Relaxed structures: F-43m AlAs(110) on Pnma TaVO5(100)

5 cells of AlAs(110) on 3 of TaVO5(100), with [001] along [010]; the film is strained by +4.1% and −2.2% in the plane and +0.2% along its normal. The learned potential PET-MAD placed the film on the substrate, for up to three pairs of terminations. DFT then relaxed up to 6 Å on each side of the interface, with the rest of the substrate held and the rest of the film rigid, and the same atoms of each slab alone.

The interface (45 Al, 45 As, 120 O, 24 Ta and 24 V atoms), relaxed in r2SCAN+rVV10:
258
Lattice="5.5396 0 0 0 20.8535 0 0 0 56" pbc="T T F"
O 4.163 6.663 7.034
O 4.163 13.614 7.034
O 4.163 20.565 7.034
V 4.144 0.295 8.493
V 4.144 7.246 8.493
V 4.144 14.197 8.493
O 0.03 1.33 8.719
O 2.696 1.305 8.691
O 0.03 8.281 8.719
O 2.696 8.257 8.691
O 0.03 15.232 8.719
O 2.696 15.208 8.691
O 4.145 5.915 9.662
O 4.145 12.866 9.662
O 4.145 19.817 9.662
Ta 1.382 2.151 9.799
Ta 1.382 9.102 9.799
Ta 1.382 16.053 9.799
O 0.051 3.513 10.222
O 2.739 3.493 10.204
O 2.739 10.444 10.204
O 0.051 10.465 10.222
O 0.051 17.416 10.222
O 2.739 17.395 10.204
Ta 4.153 4.487 10.956
Ta 4.153 11.439 10.956
Ta 4.153 18.39 10.956
O 1.392 1.106 11.301
O 1.392 8.057 11.301
O 1.392 15.008 11.301
O 2.74 5.681 11.951
O 5.529 5.71 11.961
O 2.74 12.632 11.951
O 5.529 12.662 11.961
O 2.74 19.584 11.951
O 5.529 19.613 11.961
V 1.376 6.563 12.27
V 1.376 13.514 12.27
V 1.376 20.466 12.27
O 4.152 3.55 12.739
O 4.152 10.501 12.739
O 4.152 17.452 12.739
O 1.385 0.178 13.863
O 1.385 7.129 13.863
O 1.385 14.08 13.863
V 4.155 3.281 14.448
V 4.155 10.232 14.448
V 4.155 17.183 14.448
O 0.007 2.395 14.836
O 2.763 2.395 14.836
O 0.007 9.347 14.836
O 2.763 9.347 14.836
O 0.007 16.298 14.836
O 2.763 16.298 14.836
O 4.155 4.744 15.333
O 4.155 11.695 15.333
O 4.155 18.647 15.333
Ta 1.385 1.099 15.592
Ta 1.385 8.05 15.592
Ta 1.385 15.001 15.592
O 0 0 16.286
O 2.77 0 16.286
O 0 6.951 16.286
O 2.77 6.951 16.286
O 0 13.902 16.286
O 2.77 13.902 16.286
Ta 4.155 5.852 16.979
Ta 4.155 12.803 16.979
Ta 4.155 19.755 16.979
O 1.385 2.207 17.239
O 1.385 9.158 17.239
O 1.385 16.109 17.239
O 2.777 4.556 17.735
O 5.533 4.556 17.735
O 2.777 11.507 17.735
O 5.533 11.507 17.735
O 2.777 18.458 17.735
O 5.533 18.458 17.735
V 1.385 3.67 18.123
V 1.385 10.622 18.123
V 1.385 17.573 18.123
O 4.155 6.773 18.708
O 4.155 13.724 18.708
O 4.155 20.676 18.708
O 1.385 3.298 19.806
O 1.385 10.249 19.806
O 1.385 17.2 19.806
V 4.155 0.195 20.391
V 4.155 7.146 20.391
V 4.155 14.097 20.391
O 0.007 1.08 20.78
O 2.763 1.08 20.78
O 0.007 8.031 20.78
O 2.763 8.031 20.78
O 0.007 14.982 20.78
O 2.763 14.982 20.78
O 4.155 5.682 21.276
O 4.155 12.634 21.276
O 4.155 19.585 21.276
Ta 1.385 2.377 21.535
Ta 1.385 9.328 21.535
Ta 1.385 16.279 21.535
O 0 3.476 22.229
O 2.77 3.476 22.229
O 0 10.427 22.229
O 2.77 10.427 22.229
O 0 17.378 22.229
O 2.77 17.378 22.229
Ta 4.155 4.574 22.922
Ta 4.155 11.526 22.922
Ta 4.155 18.477 22.922
O 1.385 1.269 23.182
O 1.385 8.22 23.182
O 1.385 15.171 23.182
O 2.777 5.871 23.678
O 5.533 5.871 23.678
O 2.777 12.822 23.678
O 5.533 12.822 23.678
O 2.777 19.773 23.678
O 5.533 19.773 23.678
V 1.385 6.756 24.066
V 1.385 13.707 24.066
V 1.385 20.659 24.066
O 4.155 3.654 24.651
O 4.155 10.605 24.651
O 4.155 17.556 24.651
O 1.378 0.14 25.773
O 1.401 7.217 25.768
O 1.39 13.972 25.798
V 4.353 17.003 26.233
V 4.173 3.195 26.287
V 4.224 10.315 26.325
O 0.361 16.387 26.393
O 3.182 15.862 26.553
O 0.017 2.338 26.69
O 2.806 2.314 26.697
O 0.111 9.518 26.734
O 2.891 9.411 26.803
O 4.211 11.963 27.027
O 4.182 4.816 27.054
O 4.122 18.428 27.3
Ta 1.507 15.014 27.434
Ta 1.395 1.02 27.528
Ta 1.419 8.138 27.542
O 5.494 7.154 28.244
O 2.788 20.774 28.227
O 2.769 6.994 28.263
O 5.48 14.342 28.265
O 5.509 20.849 28.28
O 2.736 13.942 28.41
Ta 4.199 5.774 28.62
O 1.68 16.584 28.633
Ta 4.298 12.852 28.659
Ta 4.174 19.548 28.748
O 1.442 2.281 29.011
O 1.487 9.323 29.133
O 0.429 11.901 29.176
O 0.167 4.755 29.417
O 2.981 4.603 29.591
O 3.233 11.551 29.61
O 0.082 18.585 29.731
V 1.49 3.775 29.876
V 1.633 10.898 29.857
V 1.51 17.639 29.955
O 2.907 18.698 29.985
O 1.347 16.665 31.319
O 1.335 3.453 31.497
O 1.341 10.984 31.49
As 4.596 13.805 32.24
As 4.326 1.364 32.419
As 4.358 5.523 32.475
As 4.273 9.615 32.5
Al 0.295 15.984 32.638
As 4.439 18.044 32.736
Al 0.137 3.436 32.843
Al 0.2 11.592 32.763
Al 5.431 7.595 33.115
Al 5.442 20.207 33.135
Al 3.212 13.817 34.376
Al 3.102 1.373 34.556
Al 3.077 5.496 34.565
Al 3.084 9.681 34.606
As 1.765 11.784 34.648
As 1.76 15.87 34.62
As 1.716 3.424 34.706
As 1.731 7.589 34.69
Al 3.038 17.983 34.683
As 1.752 20.121 34.693
As 4.472 1.338 36.633
As 4.468 5.504 36.634
As 4.497 9.689 36.649
Al 0.326 11.781 36.634
As 4.461 13.837 36.576
Al 0.322 15.879 36.623
Al 0.293 3.426 36.677
Al 0.287 7.586 36.675
As 4.515 17.995 36.67
Al 0.288 20.115 36.675
Al 3.081 1.331 38.652
As 1.725 3.417 38.652
Al 3.081 5.502 38.652
As 1.725 7.587 38.652
Al 3.081 9.672 38.652
As 1.725 11.758 38.652
Al 3.081 13.843 38.652
As 1.725 15.929 38.652
Al 3.081 18.014 38.652
As 1.725 20.099 38.652
As 4.495 1.331 40.659
Al 0.311 3.417 40.659
As 4.495 5.502 40.659
Al 0.311 7.587 40.659
As 4.495 9.673 40.659
Al 0.311 11.758 40.659
As 4.495 13.843 40.659
Al 0.311 15.929 40.659
As 4.495 18.014 40.659
Al 0.311 20.099 40.659
Al 3.081 1.331 42.667
As 1.725 3.417 42.666
Al 3.081 5.502 42.667
As 1.725 7.587 42.666
Al 3.081 9.672 42.667
As 1.725 11.758 42.666
Al 3.081 13.843 42.667
As 1.725 15.929 42.666
Al 3.081 18.014 42.667
As 1.725 20.099 42.666
As 4.468 1.333 44.691
Al 0.297 3.419 44.652
As 4.468 5.504 44.691
Al 0.297 7.59 44.652
As 4.468 9.675 44.691
Al 0.297 11.76 44.652
As 4.468 13.845 44.691
Al 0.297 15.931 44.652
As 4.468 18.016 44.691
Al 0.297 20.102 44.652
As 1.734 3.414 46.662
As 1.734 7.585 46.662
As 1.734 11.756 46.662
As 1.734 15.926 46.662
As 1.734 20.097 46.662
Al 3.092 1.329 46.765
Al 3.092 5.5 46.765
Al 3.092 9.67 46.765
Al 3.092 13.841 46.765
Al 3.092 18.012 46.765
Al 5.429 3.42 48.235
Al 5.429 7.59 48.235
Al 5.429 11.761 48.235
Al 5.429 15.932 48.235
Al 5.429 20.102 48.235
As 4.319 1.33 48.889
As 4.319 5.501 48.889
As 4.319 9.672 48.889
As 4.319 13.842 48.889
As 4.319 18.013 48.889

The strained slab of F-43m AlAs(110) alone (45 Al and 45 As atoms), relaxed in r2SCAN+rVV10:
90
Lattice="5.5396 0 0 0 20.8535 0 0 0 30.24" pbc="T T F"
As 4.345 1.333 6.892
As 4.348 5.505 6.894
As 4.346 9.675 6.894
As 4.343 13.845 6.891
As 4.344 18.016 6.892
Al 5.457 3.422 7.548
Al 5.459 7.595 7.547
Al 5.456 11.766 7.546
Al 5.456 15.934 7.545
Al 5.455 20.106 7.547
Al 3.121 1.331 9.017
Al 3.122 5.501 9.017
Al 3.122 9.673 9.018
Al 3.12 13.844 9.016
Al 3.122 18.014 9.017
As 1.761 3.416 9.118
As 1.763 7.587 9.118
As 1.762 11.759 9.117
As 1.76 15.929 9.117
As 1.761 20.1 9.118
As 4.5 1.335 11.089
Al 0.327 3.42 11.126
As 4.501 5.505 11.089
Al 0.328 7.592 11.125
As 4.502 9.678 11.091
Al 0.327 11.763 11.125
As 4.501 13.848 11.089
Al 0.328 15.935 11.126
As 4.501 18.019 11.09
Al 0.327 20.102 11.127
Al 3.111 1.333 13.111
As 1.756 3.419 13.111
Al 3.111 5.504 13.111
As 1.756 7.59 13.111
Al 3.111 9.675 13.111
As 1.756 11.76 13.111
Al 3.111 13.845 13.111
As 1.756 15.931 13.111
Al 3.111 18.016 13.111
As 1.756 20.102 13.111
As 4.525 1.334 15.118
Al 0.341 3.419 15.119
As 4.525 5.504 15.118
Al 0.341 7.589 15.119
As 4.525 9.675 15.118
Al 0.341 11.76 15.119
As 4.525 13.846 15.118
Al 0.341 15.931 15.119
As 4.525 18.016 15.118
Al 0.341 20.102 15.119
Al 3.111 1.333 17.126
As 1.756 3.419 17.126
Al 3.111 5.504 17.126
As 1.756 7.59 17.126
Al 3.111 9.675 17.126
As 1.756 11.76 17.126
Al 3.111 13.845 17.126
As 1.756 15.931 17.126
Al 3.111 18.016 17.126
As 1.756 20.102 17.126
Al 0.327 3.421 19.112
Al 0.327 7.592 19.112
Al 0.327 11.763 19.112
Al 0.327 15.933 19.112
Al 0.327 20.104 19.112
As 4.498 1.336 19.151
As 4.498 5.506 19.151
As 4.498 9.677 19.151
As 4.498 13.848 19.151
As 4.498 18.018 19.151
As 1.764 3.417 21.121
As 1.764 7.587 21.121
As 1.764 11.758 21.121
As 1.764 15.929 21.121
As 1.764 20.099 21.121
Al 3.122 1.331 21.224
Al 3.122 5.502 21.224
Al 3.122 9.673 21.224
Al 3.122 13.843 21.224
Al 3.122 18.014 21.224
Al 5.46 3.422 22.694
Al 5.46 7.593 22.694
Al 5.46 11.763 22.694
Al 5.46 15.934 22.694
Al 5.46 20.105 22.694
As 4.35 1.333 23.349
As 4.35 5.503 23.349
As 4.35 9.674 23.349
As 4.35 13.845 23.349
As 4.35 18.015 23.349
